Relaxed structures from a DFT study of an O vacancy holding one H in amorphous In-Ga-Zn oxide (In:Ga:Zn = 4:1:1)

They can include metastable forms and reference structures, such as a clean host or a free molecule. Learned potentials proposed many of the starting structures, and made any amorphous part.

A periodic cell (Ga12HIn48O101Zn12, charge +1), relaxed in HSE06:
174
Lattice="13.1759 0 0 0 13.1759 0 0 0 13.1759" pbc="T T T"
In 7.938 10.265 0.032
O 1.451 6.856 0.123
O 0.864 9.758 0.084
O 4.016 11.387 0.336
In 10.467 12.719 0.255
O 2.581 1.632 0.446
O 6.248 8.807 0.529
O 9.136 5.786 0.635
In 7.527 7.107 0.592
O 5.196 0.767 0.787
O 8.6 0.97 0.848
O 11.827 1.287 0.772
O 8.98 8.741 0.95
O 11.813 11.185 0.891
O 11.935 5.109 1.003
O 1.304 12.612 0.995
O 6.565 11.44 1.093
In 10.906 9.305 1.185
O 0.803 3.498 1.281
Ga 0.431 11.053 1.342
O 12.497 7.973 1.374
O 4.243 3.391 1.533
O 9.233 11.628 1.498
O 3.72 6.379 1.634
O 3.188 9.188 1.57
In 3.326 12.94 1.6
In 5.098 10.011 1.901
Ga 2.389 2.86 1.957
In 12.104 3.047 1.992
In 2.039 7.604 2.014
Zn 7.543 12.665 2.152
Ga 12.259 6.42 2.3
In 5.649 2.047 2.418
Zn 8.976 2.014 2.436
In 9.064 5.196 2.642
O 7.264 6.358 2.658
O 7.43 3.178 2.764
O 10.248 3.468 2.868
H 1.58 1.786 2.99
In 4.446 5.07 2.959
O 0.741 6.428 3.148
O 0.896 10.631 3.086
O 4.116 11.514 3.177
O 3.846 1.075 3.257
O 10.721 6.444 3.311
O 10.975 9.723 3.329
In 9.926 11.507 3.439
O 6.568 0.538 3.547
O 2.63 4.016 3.496
O 9.6 0.618 3.687
O 5.745 8.9 3.708
O 12.37 2.23 3.914
Ga 7.036 7.553 4.008
Zn 2.617 10.645 4.087
O 8.008 11.481 4.095
Ga 11.29 0.808 4.436
O 11.652 12.208 4.39
O 5.267 3.997 4.494
In 10.329 8.092 4.515
O 8.387 8.699 4.465
In 12.687 10.363 4.562
In 2.614 2.196 4.706
In 1.788 5.542 4.689
In 4.686 12.911 4.743
In 7.199 3.485 4.843
O 8.886 4.771 4.848
O 3.811 6.27 4.762
O 2.482 8.861 4.835
Zn 10.483 3.643 4.95
Zn 4.296 8.204 4.985
In 7.936 0.163 5.167
O 12.293 8.359 5.264
In 6.958 10.18 5.3
O 1.102 0.997 5.701
O 6.732 6.843 5.723
O 4.173 1.512 5.888
O 1.531 3.777 5.902
O 3.152 11.719 5.859
O 11.005 1.82 6.02
In 13.008 2.591 5.993
O 6.24 12.226 6.016
O 7.881 2.003 6.068
O 11.814 4.407 6.262
O 5.241 9.415 6.31
In 4.899 5.203 6.363
O 1.146 6.482 6.428
O 0.407 10.683 6.431
O 10.038 7.202 6.509
In 1.507 8.664 6.625
O 9.299 12.677 6.59
In 8.377 5.759 6.701
In 12.244 6.886 6.707
O 6.756 4.363 6.844
In 1.615 12.661 6.972
O 7.885 9.665 7.248
O 10.401 10.045 7.239
Zn 3.994 10.563 7.306
Ga 4.027 2.018 7.649
Zn 1.825 4.813 7.607
O 4.604 6.837 7.585
In 6.268 8.077 7.591
O 3.799 3.882 7.745
Ga 9.378 8.54 7.686
In 10.4 0.877 7.799
Zn 12.202 10.119 7.797
Ga 9.075 11.304 7.78
O 9.329 4.32 7.937
Zn 6.094 12.757 7.886
In 7.458 2.765 7.998
Ga 11.163 4.411 8.025
O 13.175 8.408 8.127
O 2.807 0.846 8.35
O 2.753 9.191 8.263
O 12.427 0.943 8.441
O 5.752 1.487 8.367
O 8.02 7.104 8.378
O 11.931 5.983 8.509
O 4.677 11.692 8.749
O 1.186 11.878 8.832
O 7.627 11.866 8.944
O 10.324 12.217 9.032
O 8.937 1.62 9.083
O 1.357 3.624 9.125
O 2.076 6.173 9.179
O 11.342 3.277 9.438
In 3.725 7.517 9.363
O 9.85 8.516 9.52
O 5.586 8.752 9.499
In 1.27 9.924 9.693
Zn 6.119 10.692 9.655
In 0.165 6.762 9.775
In 0.035 2.343 9.898
O 7.282 3.724 9.915
O 12.312 10.529 9.897
In 12.427 12.595 9.905
In 3.005 12.673 9.944
In 9.355 3.684 10.143
In 3.083 4.35 10.051
Ga 8.717 7.165 10.142
Zn 5.772 1.508 10.329
In 8.898 12.915 10.428
O 4.504 5.848 10.487
O 4.593 3.071 10.809
O 9.602 5.706 10.791
O 0.788 8.336 10.925
In 10.679 9.774 10.912
O 2.607 10.896 10.928
O 0.73 0.526 10.959
O 4.42 0.372 11.249
In 6.09 4.629 11.309
O 10.849 0.269 11.474
O 7.264 0.606 11.46
O 12.59 6.007 11.613
O 7.838 7.865 11.565
In 5.844 8.458 11.62
O 6.403 10.637 11.576
O 3.762 8.204 11.708
O 9.4 11.136 11.842
O 12.942 2.886 11.948
O 9.409 2.862 12.045
O 2.595 4.549 12.138
Zn 11.148 2.137 12.202
O 11.322 8.374 12.317
In 10.714 6.137 12.534
In 5.611 12.364 12.537
Ga 7.887 1.981 12.645
In 4.344 2.322 12.738
O 5.894 6.183 12.69
In 3.67 6.295 12.699
Ga 0.115 8.101 12.68
In 2.851 9.877 12.697
O 6.44 3.072 12.775
In 0.619 4.788 12.819
In 0.658 1.094 12.989
